Relaxed point defects in Hf7TiO16 (P-1)

Each is one defect in a periodic cell, named by the atoms that it adds and removes. Nearby atoms may have rearranged, and its site needn't be the most stable one. Unless it was free, the lattice is the bulk crystal's, which may come from another functional.

N in place of one O atom (Hf56NO127Ti8, charge +1), loosely relaxed in r2SCAN:
192
Lattice="10.6003 -8.1895 -0.0053 11.2729 4.2737 -7.8992 1.1701 12.1004 7.8983" pbc="T T T"
O 17.21 -1.434 -6.776
O 11.858 2.695 -6.777
Ti 19.027 -2.034 -6.161
Hf 13.796 2.054 -6.217
O 14.735 0.001 -6.03
O 9.438 4.085 -6.044
O 21.091 -1.812 -5.811
O 15.864 2.313 -5.81
Hf 16.817 0.242 -5.684
Hf 11.492 4.369 -5.662
O 18.76 -0.452 -5.088
O 13.453 3.729 -5.069
O 18.097 -3.078 -4.872
O 15.934 5.116 -4.877
O 21.172 0.947 -4.803
O 12.759 0.976 -4.811
Hf 13.877 -0.725 -4.221
Hf 8.596 3.383 -4.233
Hf 17.027 3.373 -4.246
Hf 11.705 7.453 -4.206
O 16.085 -1.126 -4.07
O 13.914 7.067 -4.068
O 10.765 3.003 -4.031
O 19.185 2.985 -4.041
O 8.901 1.283 -3.885
O 17.321 1.268 -3.873
O 14.154 -2.791 -3.801
O 11.998 5.391 -3.836
Hf 16.383 -3.18 -3.691
Hf 11.064 0.909 -3.699
Hf 19.488 0.885 -3.675
Hf 14.211 5.004 -3.698
O 12.14 -0.852 -3.081
O 6.9 3.317 -3.087
O 15.337 3.304 -3.106
O 9.982 7.336 -3.025
O 11.567 -3.489 -2.798
O 14.633 0.542 -2.836
O 6.206 0.551 -2.831
O 9.321 4.706 -2.805
O 17.738 4.703 -2.82
O 12.454 8.731 -2.836
Hf 13.45 -4.249 -2.281
Hf 8.142 -0.09 -2.251
Hf 16.603 -0.096 -2.263
Hf 11.273 4.032 -2.23
Hf 19.676 4.012 -2.226
Hf 14.413 8.085 -2.241
O 9.14 -2.12 -2.122
O 12.237 1.947 -2.107
O 3.794 1.975 -2.103
O 6.995 6.075 -2.092
O 15.415 6.074 -2.1
O 10.037 10.141 -2.092
O 15.496 -3.908 -1.862
Ti 11.066 -1.821 -1.881
O 10.208 0.177 -1.88
O 18.643 0.182 -1.86
O 13.355 4.268 -1.882
O 21.76 4.268 -1.888
O 16.464 8.367 -1.854
Ti 9.061 6.3 -1.752
Ti 17.467 6.292 -1.757
Hf 5.878 2.228 -1.686
Hf 14.312 2.231 -1.706
Hf 12.104 10.405 -1.687
O 7.815 1.589 -1.144
O 16.228 1.566 -1.125
O 10.87 5.686 -1.119
O 19.279 5.688 -1.131
O 14.042 9.763 -1.127
O 7.14 -1.175 -0.883
O 15.542 -1.19 -0.912
O 10.287 2.925 -0.85
O 18.667 2.94 -0.85
O 13.361 7.013 -0.894
O 21.773 7.015 -0.897
O 12.472 -5.183 -0.815
O 16.478 11.125 -0.838
O 12.671 -2.219 -0.723
Hf 8.268 -2.898 -0.268
Hf 2.954 1.209 -0.26
Hf 11.402 1.225 -0.312
Hf 6.128 5.305 -0.293
Hf 14.523 5.329 -0.289
Hf 9.181 9.387 -0.279
Hf 17.589 9.378 -0.274
Hf 12.326 13.514 -0.291
N 11.771 -1.126 -0.151
O 10.357 -3.333 -0.093
O 5.159 0.871 -0.076
O 8.276 4.921 -0.116
O 16.676 4.933 -0.112
O 19.782 9.033 -0.076
O 11.387 9.051 -0.061
O 14.488 13.128 -0.116
O 13.595 0.894 -0.037
O 8.491 -4.992 0.121
O 3.242 -0.861 0.065
O 6.369 3.249 0.101
O 14.777 3.256 0.105
O 9.464 7.313 0.061
O 17.868 7.306 0.063
O 12.576 11.439 0.106
Hf 10.683 -5.345 0.28
Hf 5.445 -1.202 0.275
Hf 8.535 2.846 0.274
Hf 16.937 2.863 0.279
Hf 11.672 6.978 0.271
Hf 20.077 6.973 0.264
Hf 14.736 11.054 0.277
Hf 14.023 -1.108 0.402
O 9.706 1.118 0.83
O 4.377 5.23 0.818
O 12.782 5.237 0.833
O 10.589 13.425 0.836
O 6.557 -2.954 0.851
O 1.267 1.168 0.884
O 7.493 9.359 0.893
O 15.891 9.356 0.888
O 9.017 -1.599 1.112
O 3.766 2.491 1.124
O 12.165 2.499 1.104
O 6.806 6.599 1.121
O 15.214 6.614 1.125
O 9.979 10.674 1.119
Hf 10.948 -2.284 1.67
Ti 5.576 1.886 1.745
Hf 8.747 5.947 1.679
Hf 17.147 5.964 1.683
Ti 11.787 10.08 1.742
O 6.594 -0.197 1.842
Ti 13.984 1.925 1.756
O 1.288 3.913 1.874
O 9.695 3.901 1.857
O 4.442 8.006 1.913
O 12.803 7.98 1.862
O 7.495 12.109 1.865
O 13.033 -1.953 2.122
O 7.655 2.092 2.064
O 16.042 2.116 2.09
O 10.808 6.22 2.09
O 19.215 6.227 2.085
O 13.844 10.294 2.084
Hf 8.653 0.075 2.217
Hf 3.373 4.169 2.22
Hf 11.763 4.177 2.209
Hf 14.848 8.294 2.23
Hf 9.576 12.359 2.206
Hf 6.481 8.286 2.256
O 10.632 -0.557 2.777
O 5.32 3.476 2.797
O 13.708 3.481 2.796
O 8.412 7.631 2.825
O 16.79 7.644 2.842
O 11.518 11.671 2.796
O 13.082 0.84 3.02
O 10.88 9.043 3.048
O 7.723 4.873 3.093
O 16.116 4.88 3.093
Hf 8.842 3.167 3.678
Hf 3.559 7.28 3.716
Hf 11.957 7.294 3.674
Hf 6.642 11.37 3.674
O 11.051 2.787 3.824
O 8.839 10.985 3.826
O 5.727 6.904 3.893
O 14.14 6.889 3.886
O 9.148 1.097 4.037
O 3.878 5.178 4.035
O 12.275 5.19 4.017
O 6.95 9.303 4.065
Hf 11.344 0.718 4.187
Hf 6.033 4.804 4.234
Hf 14.429 4.779 4.223
Hf 9.137 8.912 4.207
O 1.867 7.221 4.815
O 10.273 7.222 4.8
O 7.122 3.056 4.858
O 4.92 11.249 4.865
O 9.59 4.447 5.055
O 4.274 8.623 5.109
Hf 11.545 3.805 5.649
Hf 6.21 7.925 5.698
O 7.176 5.86 5.812
O 1.954 9.995 5.8
O 13.593 4.115 6.047
O 8.293 8.175 6.024
Hf 9.237 6.122 6.202
Ti 4.002 10.211 6.16
O 11.184 5.494 6.753
O 5.817 9.608 6.786

Fe in place of one Hf atom (FeHf27O64Ti4, charge -2, atomic moments summing to 3.9 μB), loosely relaxed in r2SCAN:
96
Lattice="5.0514 -3.9134 -7.8987 -6.2215 -8.1871 0.0004 -5.5489 4.2761 -7.8934" pbc="T T T"
O -2.338 -2.601 -14.969
O -5.445 -6.657 -14.9
O -5.422 -3.927 -13.928
O -2.29 0.096 -13.95
Hf -6.495 -7.727 -13.554
Hf -3.352 -3.662 -13.588
O -4.534 -8.384 -12.952
O -1.413 -4.355 -12.981
Hf -6.329 -4.619 -12.1
Hf -3.156 -0.523 -12.136
O -4.085 -5.032 -11.955
O -0.99 -0.929 -11.921
O -2.854 -2.639 -11.774
O -5.992 -6.713 -11.732
Hf -3.798 -7.097 -11.575
Hf -0.697 -3.018 -11.566
O -2.666 -8.785 -10.976
O -4.853 -0.616 -11.002
O -7.991 -4.804 -10.9
O 0.401 -4.755 -10.925
O -5.538 -3.357 -10.725
O -2.44 0.778 -10.717
Hf -3.588 -4.011 -10.141
Hf -0.523 0.11 -10.109
O -2.585 -6.017 -9.983
O 0.451 -1.953 -9.991
O -4.759 2.162 -10.01
O -7.924 -1.866 -9.921
O -4.649 -7.828 -9.761
O -1.54 -3.713 -9.751
Ti -8.931 -5.745 -9.666
Hf -3.698 -9.893 -9.579
Ti -0.499 -5.814 -9.637
Hf -5.895 -1.673 -9.587
O -1.767 -10.526 -9.011
O -7.118 -6.427 -8.991
O 1.298 -6.409 -9.023
O -3.948 -2.344 -9.01
O -4.631 -5.085 -8.793
O -1.529 -0.98 -8.743
Hf -3.469 -6.772 -8.177
Hf -8.816 -2.714 -8.221
Hf -0.399 -2.712 -8.165
Hf -5.657 1.423 -8.196
O -1.319 -7.171 -7.997
O -6.602 -3.054 -7.965
O 1.788 -3.061 -7.997
O -3.512 1.008 -7.991
O -3.225 -8.848 -7.786
O -8.512 -4.782 -7.815
O -0.117 -4.783 -7.835
O -5.414 -0.662 -7.793
Hf -1.057 -9.249 -7.605
Hf -6.326 -5.121 -7.629
Hf 2.105 -5.108 -7.63
Hf -3.253 -1.059 -7.605
O -5.195 -6.845 -7.049
O -2.085 -2.739 -6.986
O -2.765 -5.47 -6.792
O -8.007 -1.431 -6.77
O 0.381 -1.392 -6.801
O -4.946 2.697 -6.777
Hf -0.852 -6.156 -6.183
Hf -3.023 2.045 -6.217
O -5.202 -4.094 -6.052
Ti -6.215 -2.044 -6.148
Ti 2.188 -1.917 -6.125
O -2.073 0.01 -6.017
O -1.95 -10.009 -5.808
O -7.177 -5.865 -5.812
O 1.231 -5.891 -5.822
O -4.146 -1.808 -5.8
Hf -6.198 -7.9 -5.654
Hf -3.156 -3.828 -5.632
O -4.295 -8.64 -5.099
O -1.19 -4.468 -5.053
O -7.123 -3.071 -4.856
O 1.289 -3.096 -4.89
O -1.855 -7.242 -4.828
O -4.06 0.966 -4.802
Hf -6.012 -4.835 -4.218
Hf -2.918 -0.726 -4.205
O -0.715 -1.12 -4.072
O -3.897 -5.118 -4.03
O -5.809 -6.894 -3.849
O -2.628 -2.777 -3.83
Fe -3.51 -7.281 -3.699
Hf -0.413 -3.176 -3.699
O -5.328 -3.472 -2.78
O -2.187 0.547 -2.835
Hf -0.155 -0.077 -2.268
Hf -3.358 -4.206 -2.233
O -1.263 -3.879 -1.885
O -4.39 -8.016 -1.797
O -1.251 -1.158 -0.901
O -4.39 -5.228 -0.831

Fe in place of one Hf atom (FeHf27O64Ti4, charge +2, atomic moments summing to 2 μB), loosely relaxed in r2SCAN:
96
Lattice="5.0514 -3.9134 -7.8987 -6.2215 -8.1871 0.0004 -5.5489 4.2761 -7.8934" pbc="T T T"
O -2.349 -2.617 -14.978
O -5.473 -6.658 -14.92
O -2.322 0.148 -13.997
O -5.52 -3.897 -13.848
Hf -6.483 -7.735 -13.554
Hf -3.364 -3.672 -13.57
O -4.541 -8.354 -12.98
O -1.415 -4.341 -12.996
Hf -3.152 -0.565 -12.151
Hf -6.309 -4.64 -12.052
O -4.086 -5.026 -11.952
O -0.993 -0.92 -11.933
O -2.846 -2.646 -11.771
O -6.01 -6.696 -11.733
Hf -3.783 -7.08 -11.596
Hf -0.684 -3.029 -11.571
O -2.682 -8.803 -11.032
O -4.822 -0.597 -11.012
O 0.38 -4.785 -10.946
O -8.097 -4.652 -10.879
O -5.537 -3.386 -10.692
O -2.424 0.748 -10.682
Hf -3.555 -4.018 -10.132
Hf -0.463 0.075 -10.116
O -2.556 -6.031 -9.995
O -7.895 -1.954 -10.003
O 0.468 -1.956 -9.974
O -4.691 2.276 -9.968
O -4.62 -7.828 -9.785
Ti -0.529 -5.819 -9.664
O -1.514 -3.707 -9.734
Hf -3.68 -9.877 -9.63
Ti -8.928 -5.944 -9.596
Hf -5.825 -1.674 -9.582
O -7.08 -6.38 -9.075
O 1.277 -6.432 -9.06
O -1.769 -10.523 -9.03
O -3.907 -2.317 -9.04
O -4.583 -5.079 -8.763
O -1.443 -0.934 -8.662
Hf -3.481 -6.798 -8.177
Hf -8.807 -2.68 -8.163
Hf -0.392 -2.71 -8.156
Hf -5.664 1.425 -8.194
O -1.329 -7.195 -8
O 1.809 -3.115 -7.988
O -3.467 1.033 -8.042
O -8.589 -4.755 -7.931
O -6.593 -3.029 -7.947
O -3.25 -8.903 -7.766
O -0.125 -4.815 -7.828
O -5.376 -0.641 -7.799
Hf 2.09 -5.212 -7.68
Hf -6.31 -5.096 -7.659
Hf -1.056 -9.244 -7.623
Hf -3.24 -1.054 -7.61
O -5.233 -6.894 -7.097
O -2.086 -2.755 -7.008
O -8.016 -1.427 -6.759
O -4.967 2.682 -6.765
O -2.77 -5.541 -6.741
O 0.531 -1.452 -6.683
Ti 2.304 -2.26 -6.317
Hf -0.846 -6.145 -6.216
Hf -3.042 2.063 -6.208
Ti -6.192 -2.019 -6.14
O -5.156 -4.138 -6.034
O -2.095 0.003 -6.029
O -7.21 -5.837 -5.912
O -2.024 -10.004 -5.793
O 1.242 -5.898 -5.819
O -4.136 -1.813 -5.82
Hf -6.286 -7.916 -5.747
Hf -3.124 -3.836 -5.686
O -1.151 -4.464 -5.085
O -7.108 -3.06 -4.872
O 1.387 -3.023 -4.848
O -4.04 0.965 -4.792
O -1.931 -7.192 -4.664
O -4.436 -7.998 -4.583
Hf -6.034 -4.798 -4.247
Hf -2.945 -0.769 -4.208
O -0.751 -1.164 -4.082
O -6.156 -6.891 -3.918
O -3.932 -5.409 -3.924
O -2.668 -2.866 -3.86
Hf -0.413 -3.195 -3.722
Fe -3.322 -7.255 -3.47
O -5.291 -3.515 -2.838
O -2.207 0.502 -2.81
Hf -0.217 -0.09 -2.284
Hf -3.368 -4.209 -2.232
O -4.424 -7.593 -2.031
O -1.25 -3.912 -1.904
O -1.262 -1.19 -0.918
O -4.332 -5.186 -0.767

Fe in place of one Hf atom (FeHf27O64Ti4, charge +4, atomic moments summing to 3.7 μB), loosely relaxed in r2SCAN:
96
Lattice="5.0514 -3.9134 -7.8987 -6.2215 -8.1871 0.0004 -5.5489 4.2761 -7.8934" pbc="T T T"
O -2.353 -2.585 -14.954
O -5.47 -6.65 -14.916
O -5.456 -3.911 -13.908
O -2.288 0.131 -13.881
Hf -3.365 -3.662 -13.577
Hf -6.461 -7.75 -13.539
O -4.494 -8.361 -12.984
O -1.39 -4.346 -13
Hf -6.287 -4.667 -12.098
Hf -3.147 -0.569 -12.093
O -4.102 -5.019 -11.954
O -0.947 -0.938 -11.863
O -2.844 -2.652 -11.764
O -5.991 -6.725 -11.712
Hf -3.773 -7.075 -11.588
Hf -0.679 -3.022 -11.544
O -2.647 -8.796 -11.007
O -8.058 -4.793 -10.964
O -4.876 -0.626 -11.011
O 0.369 -4.768 -10.946
O -5.581 -3.368 -10.711
O -2.454 0.748 -10.651
Hf -3.612 -3.988 -10.138
Hf -0.463 0.102 -10.096
O -2.569 -5.974 -10.001
O -7.981 -1.944 -10.004
O -4.766 2.173 -9.995
O -4.628 -7.856 -9.79
O 0.426 -2.063 -9.797
O -1.555 -3.657 -9.662
Hf -3.686 -9.844 -9.573
Ti -8.967 -5.804 -9.631
Ti -0.527 -5.777 -9.632
Hf -5.93 -1.678 -9.571
O -1.735 -10.495 -9.04
O -7.126 -6.422 -9.02
O 1.259 -6.37 -8.973
O -3.974 -2.315 -9.031
O -4.645 -5.079 -8.791
O -1.533 -1.043 -8.747
Fe -0.678 -2.658 -8.253
Hf -3.451 -6.751 -8.196
Hf -8.828 -2.717 -8.182
Hf -5.672 1.41 -8.177
O -1.244 -7.04 -8.008
O -6.633 -3.043 -7.969
O -3.513 1.01 -8.014
O -8.537 -4.796 -7.852
O 0.001 -4.439 -7.92
O 2.173 -2.973 -7.868
O -3.137 -8.778 -7.807
O -5.434 -0.665 -7.767
Hf -1.025 -9.181 -7.615
Hf -6.332 -5.111 -7.624
Hf 2.114 -5.105 -7.61
Hf -3.309 -1.028 -7.607
O -5.225 -6.926 -7.12
O -2.061 -2.782 -7.117
O 0.329 -1.706 -7.018
O -2.781 -5.484 -6.758
O -8.028 -1.427 -6.765
O -4.959 2.676 -6.748
Hf -0.844 -6.123 -6.164
Ti -6.205 -2.027 -6.17
Hf -3.016 2.045 -6.217
O -5.193 -4.113 -6.063
Ti 2.354 -2.097 -6.089
O -2.08 -0.032 -6.055
O -1.945 -10.007 -5.795
O -7.164 -5.912 -5.821
O 1.214 -5.861 -5.824
O -4.091 -1.835 -5.833
Hf -6.237 -7.953 -5.727
Hf -3.161 -3.831 -5.627
O -4.308 -8.65 -5.19
O -1.178 -4.424 -5.081
O -7.107 -3.056 -4.868
O -1.87 -7.214 -4.797
O 1.338 -3.06 -4.841
O -4.034 0.99 -4.766
Hf -6.025 -4.815 -4.246
Hf -2.928 -0.733 -4.205
O -0.719 -1.111 -4.095
O -3.87 -5.165 -4.037
O -5.707 -6.94 -3.938
O -2.637 -2.786 -3.823
Hf -3.573 -7.284 -3.68
Hf -0.422 -3.163 -3.686
O -5.318 -3.455 -2.8
O -2.197 0.547 -2.807
Hf -0.221 -0.094 -2.26
Hf -3.365 -4.135 -2.215
O -4.406 -7.98 -1.872
O -1.283 -3.901 -1.87
O -1.253 -1.149 -0.873
O -4.374 -5.211 -0.837

Fe in place of one Hf atom (FeHf27O64Ti4, charge -4), loosely relaxed in r2SCAN:
96
Lattice="5.0514 -3.9134 -7.8987 -6.2215 -8.1871 0.0004 -5.5489 4.2761 -7.8934" pbc="T T T"
O -5.45 -6.68 -14.92
O -2.356 -2.577 -14.944
O -2.367 0.171 -13.957
O -5.422 -3.905 -13.917
Hf -3.332 -3.647 -13.559
Hf -6.531 -7.715 -13.545
O -4.564 -8.381 -12.958
O -1.403 -4.336 -12.998
Hf -6.304 -4.655 -12.113
Hf -3.178 -0.507 -12.119
O -4.078 -5.039 -11.961
O -1.062 -0.883 -11.979
O -5.982 -6.706 -11.727
O -2.859 -2.631 -11.742
Hf -3.791 -7.112 -11.571
Hf -0.669 -3 -11.497
O -2.678 -8.794 -10.995
O 0.461 -4.734 -10.955
O -7.991 -4.721 -10.906
O -4.829 -0.616 -10.91
O -5.536 -3.356 -10.744
O -2.427 0.847 -10.738
O 0.515 -1.842 -10.262
Hf -3.564 -4.043 -10.136
Hf -0.502 0.056 -10.121
O -2.631 -6.086 -9.979
O -7.947 -1.949 -9.968
O -4.798 2.163 -9.956
O -1.547 -3.893 -9.873
O -4.65 -7.799 -9.723
Hf -3.791 -9.882 -9.599
Ti -8.915 -5.816 -9.631
Ti -0.547 -5.693 -9.625
Hf -5.877 -1.708 -9.552
O -1.78 -10.527 -9.017
O -7.102 -6.401 -8.997
O 1.315 -6.393 -9.039
O -3.952 -2.411 -8.964
O -1.611 -0.902 -8.87
O -4.633 -5.086 -8.775
Hf -3.472 -6.795 -8.172
Hf -8.813 -2.7 -8.166
Hf -5.666 1.401 -8.167
O 1.843 -3.072 -8.126
O -1.339 -7.207 -7.982
O -6.611 -3.053 -7.964
O -3.503 1.02 -7.996
O -3.245 -8.86 -7.785
O -0.131 -4.897 -7.814
O -8.525 -4.764 -7.809
O -5.394 -0.677 -7.774
Hf -1.096 -9.266 -7.602
Hf -6.319 -5.114 -7.612
Hf 2.038 -5.09 -7.615
Hf -3.103 -1.113 -7.641
Fe -0.006 -3.003 -7.435
O -5.185 -6.806 -7.01
O -1.957 -2.721 -6.885
O -2.753 -5.481 -6.779
O -8.024 -1.407 -6.783
O 0.387 -1.274 -6.842
O -4.972 2.713 -6.786
Ti 2.008 -2.068 -6.253
Hf -0.828 -6.151 -6.205
Ti -6.163 -1.999 -6.155
Hf -3.038 2.043 -6.211
O -5.173 -4.089 -6.035
O -2.053 0.029 -6.039
O -1.888 -10.008 -5.797
O -7.188 -5.852 -5.802
O 1.225 -5.878 -5.765
O -4.097 -1.819 -5.791
Hf -6.201 -7.899 -5.653
Hf -3.094 -3.796 -5.662
O -4.321 -8.591 -5.036
O -1.187 -4.532 -4.977
O -7.139 -3.071 -4.865
O -4.074 0.937 -4.868
O -1.886 -7.247 -4.82
O 1.267 -3.07 -4.729
Hf -6.021 -4.768 -4.209
Hf -2.93 -0.733 -4.24
O -0.728 -1.121 -4.056
O -3.858 -5.196 -4.021
O -5.742 -6.864 -3.828
O -2.624 -2.798 -3.816
Hf -3.578 -7.304 -3.672
Hf -0.425 -3.189 -3.648
O -2.162 0.574 -2.886
O -5.305 -3.469 -2.814
Hf -3.394 -4.152 -2.209
Hf -0.247 -0.091 -2.231
O -4.411 -7.992 -1.849
O -1.292 -3.928 -1.834
O -1.286 -1.17 -0.888
O -4.392 -5.244 -0.838

Fe in place of one Hf atom (FeHf27O64Ti4, charge +1, atomic moments summing to 2.9 μB), loosely relaxed in r2SCAN:
96
Lattice="5.0514 -3.9134 -7.8987 -6.2215 -8.1871 0.0004 -5.5489 4.2761 -7.8934" pbc="T T T"
O -5.465 -6.667 -14.926
O -2.356 -2.591 -14.94
O -2.32 0.223 -13.938
O -5.48 -3.995 -13.744
Hf -6.483 -7.655 -13.514
Hf -3.364 -3.693 -13.517
O -1.337 -4.313 -13.043
O -4.562 -8.321 -12.915
Fe -6.57 -4.576 -12.12
Hf -3.157 -0.521 -12.128
O -3.704 -5.04 -11.942
O -0.97 -0.828 -11.903
O -5.941 -6.442 -11.774
O -2.805 -2.593 -11.772
Hf -3.74 -7.037 -11.58
Hf -0.672 -2.984 -11.57
O -2.651 -8.784 -10.99
O -7.971 -4.747 -11.014
O -4.877 -0.654 -11.032
O 0.398 -4.754 -10.946
O -5.621 -3.58 -10.924
O -2.465 0.826 -10.69
Hf -3.537 -4.08 -10.159
Hf -0.501 0.142 -10.086
O -7.965 -1.986 -10.004
O 0.459 -1.948 -9.988
O -4.797 2.14 -9.978
O -2.528 -6.06 -9.893
O -4.651 -7.806 -9.792
O -1.518 -3.735 -9.77
Ti -0.504 -5.798 -9.655
Hf -3.687 -9.873 -9.603
Ti -8.99 -5.859 -9.561
Hf -5.907 -1.691 -9.602
O -4 -2.358 -9.121
O -1.752 -10.529 -9.019
O -7.148 -6.374 -9.019
O 1.298 -6.399 -9.026
O -4.601 -5.087 -8.775
O -1.513 -0.958 -8.755
Hf -8.796 -2.704 -8.157
Hf -0.395 -2.725 -8.187
Hf -3.468 -6.802 -8.145
Hf -5.69 1.427 -8.145
O 1.785 -3.054 -7.966
O -6.592 -3.046 -7.997
O -3.483 1.065 -8.029
O -1.268 -7.208 -7.936
O -5.383 -0.659 -7.851
O -3.221 -8.874 -7.785
O -8.528 -4.763 -7.8
O -0.124 -4.799 -7.818
Hf -3.258 -1.077 -7.658
Hf -1.054 -9.252 -7.584
Hf -6.303 -5.108 -7.624
Hf 2.09 -5.126 -7.619
O -5.236 -6.884 -7.077
O -2.134 -2.782 -7.077
O -7.993 -1.421 -6.78
O 0.369 -1.437 -6.771
O -2.772 -5.57 -6.699
O -4.963 2.719 -6.746
Hf -0.801 -6.154 -6.196
Hf -3.033 2.091 -6.185
O -5.164 -4.135 -6.055
Ti -6.185 -1.999 -6.139
Ti 2.162 -2.027 -6.143
O -2.099 -0.003 -6.054
O -7.182 -5.87 -5.796
O 1.243 -5.9 -5.808
O -4.133 -1.804 -5.838
O -1.961 -9.936 -5.725
Hf -6.243 -7.932 -5.686
Hf -3.137 -3.83 -5.668
O -4.301 -8.618 -5.094
O -1.187 -4.48 -5.066
O -7.074 -3.077 -4.881
O 1.27 -3.076 -4.863
O -1.88 -7.291 -4.796
O -4.032 0.997 -4.784
Hf -6.023 -4.813 -4.233
Hf -2.933 -0.733 -4.229
O -0.741 -1.127 -4.066
O -3.871 -5.207 -4.017
O -5.734 -6.92 -3.856
O -2.645 -2.805 -3.851
Hf -3.612 -7.288 -3.662
Hf -0.45 -3.195 -3.682
O -5.299 -3.478 -2.805
O -2.18 0.54 -2.834
Hf -3.377 -4.17 -2.212
Hf -0.242 -0.11 -2.238
O -4.357 -8.077 -1.883
O -1.296 -3.948 -1.877
O -1.279 -1.179 -0.886
O -4.363 -5.238 -0.816

Fe in place of one Hf atom (FeHf27O64Ti4, charge +3, atomic moments summing to 4.6 μB), loosely relaxed in r2SCAN:
96
Lattice="5.0514 -3.9134 -7.8987 -6.2215 -8.1871 0.0004 -5.5489 4.2761 -7.8934" pbc="T T T"
O -2.354 -2.584 -14.956
O -5.47 -6.652 -14.917
O -5.452 -3.914 -13.904
O -2.283 0.12 -13.867
Hf -3.365 -3.659 -13.577
Hf -6.463 -7.748 -13.533
O -4.497 -8.363 -12.981
O -1.394 -4.348 -13.001
Hf -6.288 -4.654 -12.086
Hf -3.158 -0.562 -12.076
O -4.097 -5.024 -11.955
O -0.942 -0.946 -11.86
O -2.843 -2.654 -11.762
O -5.987 -6.721 -11.713
Hf -3.778 -7.078 -11.583
Hf -0.68 -3.025 -11.547
O -2.651 -8.798 -11.003
O -8.055 -4.784 -10.963
O -4.88 -0.623 -11.003
O 0.371 -4.769 -10.944
O -5.57 -3.368 -10.716
O -2.445 0.742 -10.655
Hf -3.629 -3.995 -10.129
Hf -0.473 0.109 -10.095
O -2.567 -5.979 -9.998
O -7.98 -1.943 -10.004
O -4.769 2.173 -9.989
O -4.63 -7.864 -9.787
O 0.428 -2.064 -9.799
Ti -8.944 -5.815 -9.652
O -1.559 -3.667 -9.668
Hf -3.683 -9.849 -9.557
Ti -0.527 -5.764 -9.619
Hf -5.919 -1.683 -9.585
O -1.724 -10.487 -9.046
O -7.136 -6.429 -9.012
O 1.265 -6.364 -8.973
O -3.972 -2.325 -9.016
O -4.645 -5.091 -8.792
O -1.534 -1.051 -8.75
Fe -0.679 -2.663 -8.265
Hf -3.454 -6.743 -8.185
Hf -8.825 -2.721 -8.189
Hf -5.67 1.411 -8.181
O -1.24 -7.043 -8.001
O -6.634 -3.048 -7.969
O -3.516 1.008 -8.007
O -8.54 -4.795 -7.852
O -0.007 -4.46 -7.925
O -3.134 -8.773 -7.809
O 2.169 -2.963 -7.845
O -5.438 -0.665 -7.771
Hf -1.028 -9.181 -7.607
Hf -6.33 -5.123 -7.634
Hf 2.113 -5.093 -7.6
Hf -3.315 -1.027 -7.612
O -5.227 -6.925 -7.115
O -2.053 -2.779 -7.119
O 0.312 -1.728 -7.017
O -2.776 -5.47 -6.763
O -8.029 -1.431 -6.764
O -4.957 2.676 -6.746
Hf -0.851 -6.119 -6.152
Ti -6.212 -2.03 -6.172
Hf -3.013 2.045 -6.22
O -5.195 -4.109 -6.059
Ti 2.354 -2.097 -6.069
O -2.073 -0.034 -6.055
O -1.942 -10.01 -5.793
O -7.167 -5.905 -5.819
O 1.212 -5.861 -5.825
O -4.085 -1.835 -5.833
Hf -6.225 -7.932 -5.714
Hf -3.157 -3.834 -5.624
O -4.324 -8.654 -5.188
O -1.189 -4.416 -5.082
O -7.111 -3.058 -4.865
O -1.875 -7.216 -4.804
O 1.333 -3.07 -4.841
O -4.031 0.986 -4.767
Hf -6.025 -4.807 -4.242
Hf -2.921 -0.732 -4.205
O -0.72 -1.114 -4.093
O -3.87 -5.166 -4.035
O -5.709 -6.928 -3.931
O -2.641 -2.782 -3.819
Hf -3.572 -7.299 -3.689
Hf -0.415 -3.177 -3.684
O -5.313 -3.458 -2.796
O -2.194 0.544 -2.801
Hf -0.215 -0.098 -2.258
Hf -3.365 -4.135 -2.212
O -4.409 -7.97 -1.873
O -1.289 -3.899 -1.866
O -1.25 -1.141 -0.864
O -4.369 -5.207 -0.828
